Relaxed crystal structures

LiBe2(BO3)F2 (C2), relaxed in r2SCAN:
{"group": "C2", "cell": {"a": 7.651, "b": 4.431, "c": 6.654, "beta": 113.83}, "sites": [["Li", "2b", 0, 0.716, 0.5], ["Be", "4c", 0.6965, -0.1044, 0.09], ["B", "2a", 0, -0.1067, 0], ["O", "2a", 0, 0.2012, 0], ["O", "4c", 0.8497, 0.7363, 0.0106], ["F", "4c", 0.7824, -0.0961, 0.3427]]}

LiBe2(BO3)F2 (Cc), relaxed in r2SCAN:
{"group": "Cc", "cell": {"a": 4.439, "b": 10.08, "c": 7.425, "beta": 90.08}, "sites": [["Li", "4a", 0.92, 0.5242, 0.121], ["Be", "4a", 0.5506, 0.3294, 0.1543], ["Be", "4a", 0.5593, 0.1685, 0.8455], ["B", "4a", 0.0619, 0.2459, 0.0023], ["O", "4a", 0.3718, 0.2351, 0.01], ["O", "4a", 0.9116, 0.2958, 0.1494], ["O", "4a", 0.9091, 0.209, 0.8513], ["F", "4a", 0.5111, 0.4767, 0.1174], ["F", "4a", 0.513, 0.0166, 0.8673]]}

LiBe2(BO3)F2 (P21), relaxed in r2SCAN:
{"group": "P2_1", "cell": {"a": 7.677, "b": 4.407, "c": 5.804, "beta": 107.46}, "sites": [["Li", "2a", 0.3925, 0.52, 0.5749], ["Be", "2a", 0.1006, 0.5248, 0.104], ["Be", "2a", 0.4462, 0.5129, 0.0963], ["B", "2a", 0.2542, 0.0285, 0.0235], ["O", "2a", 0.2545, 0.3382, 0.0094], ["O", "2a", 0.0995, 0.873, 0.0087], ["O", "2a", 0.4215, 0.8798, 0.0589], ["F", "2a", 0.1675, 0.5123, 0.3773], ["F", "2a", 0.5418, 0.4491, 0.3686]]}

LiBe2(BO3)F2 (C2), relaxed in r2SCAN:
{"group": "C2", "cell": {"a": 7.683, "b": 4.47, "c": 10.489, "beta": 91.15}, "sites": [["Li", "4c", 0.6654, 0.233, 0.4673], ["Be", "4c", -0.01, -0.0505, 0.1494], ["Be", "4c", 0.3256, -0.045, 0.2467], ["B", "4c", 0.6554, -0.0513, 0.1951], ["O", "4c", 0.6548, 0.2555, 0.2053], ["O", "4c", 0.8091, 0.795, 0.1902], ["O", "4c", 0.5007, 0.7961, 0.1944], ["F", "4c", 0.3301, -0.0239, 0.3941], ["F", "2a", 0, -0.0596, 0], ["F", "2b", 0, -0.0217, 0.5]]}

NaBe2(BO3)F2 (P321), relaxed in r2SCAN:
{"group": "P321", "cell": {"a": 4.381, "c": 6.093}, "sites": [["Na", "1b", 0, 0, 0.5], ["Be", "2d", "1/3", "2/3", 0.0962], ["B", "1a", 0, 0, 0], ["O", "3e", 0.3106, 0, 0], ["F", "2d", "1/3", "2/3", 0.3474]]}

LiBe2(BO3)F2 (P321), relaxed in r2SCAN:
{"group": "P321", "cell": {"a": 4.37, "c": 5.936}, "sites": [["Li", "1b", 0, 0, 0.5], ["Be", "2d", "1/3", "2/3", 0.0993], ["B", "1a", 0, 0, 0], ["O", "3e", 0.311, 0, 0], ["F", "2d", "1/3", "2/3", 0.3572]]}

NaBe2(BO3)F2 (C2), relaxed in r2SCAN:
{"group": "C2", "cell": {"a": 7.624, "b": 4.4, "c": 5.992, "beta": 115.07}, "sites": [["Na", "2a", 0, 0, 0], ["Be", "4c", 0.2029, 0.0122, 0.6088], ["B", "2b", 0, 0.512, 0.5], ["O", "2b", 0, 0.2012, 0.5], ["O", "4c", 0.1554, 0.6675, 0.5001], ["F", "4c", 0.2044, 0.5136, 0.113]]}
